Relaxed crystal structures

MoNi9Ga2 (P4/mmm), relaxed in r2SCAN:
{"group": "P4/mmm", "cell": {"a": 3.563, "c": 10.598}, "sites": [["Mo", "1a", 0, 0, 0], ["Ni", "1c", 0.5, 0.5, 0], ["Ni", "2e", 0, 0.5, 0.5], ["Ni", "2h", 0.5, 0.5, 0.3339], ["Ni", "4i", 0, 0.5, 0.1665], ["Ga", "2g", 0, 0, 0.3387]]}

MgTa2Ni9 (P4/mmm), relaxed in r2SCAN:
{"group": "P4/mmm", "cell": {"a": 3.632, "c": 10.818}, "sites": [["Mg", "1a", 0, 0, 0], ["Ta", "2g", 0, 0, 0.3269], ["Ni", "1c", 0.5, 0.5, 0], ["Ni", "2e", 0, 0.5, 0.5], ["Ni", "2h", 0.5, 0.5, 0.3362], ["Ni", "4i", 0, 0.5, 0.1694]]}

Ta2Ni9Be (P4/mmm), relaxed in r2SCAN:
{"group": "P4/mmm", "cell": {"a": 3.597, "c": 10.45}, "sites": [["Be", "1a", 0, 0, 0], ["Ta", "2g", 0, 0, 0.3196], ["Ni", "1c", 0.5, 0.5, 0], ["Ni", "2e", 0, 0.5, 0.5], ["Ni", "2h", 0.5, 0.5, 0.3283], ["Ni", "4i", 0, 0.5, 0.1526]]}

VNi9Al2 (P4/mmm), relaxed in r2SCAN:
{"group": "P4/mmm", "cell": {"a": 3.526, "c": 10.514}, "sites": [["V", "1a", 0, 0, 0], ["Ni", "1c", 0.5, 0.5, 0], ["Ni", "2e", 0, 0.5, 0.5], ["Ni", "2h", 0.5, 0.5, 0.3324], ["Ni", "4i", 0, 0.5, 0.1631], ["Al", "2g", 0, 0, 0.3349]]}

Y2TaPd9 (P4/mmm), relaxed in r2SCAN:
{"group": "P4/mmm", "cell": {"a": 4.032, "c": 12.148}, "sites": [["Y", "2g", 0, 0, 0.3331], ["Ta", "1a", 0, 0, 0], ["Pd", "1c", 0.5, 0.5, 0], ["Pd", "2e", 0, 0.5, 0.5], ["Pd", "2h", 0.5, 0.5, 0.3254], ["Pd", "4i", 0, 0.5, 0.1523]]}
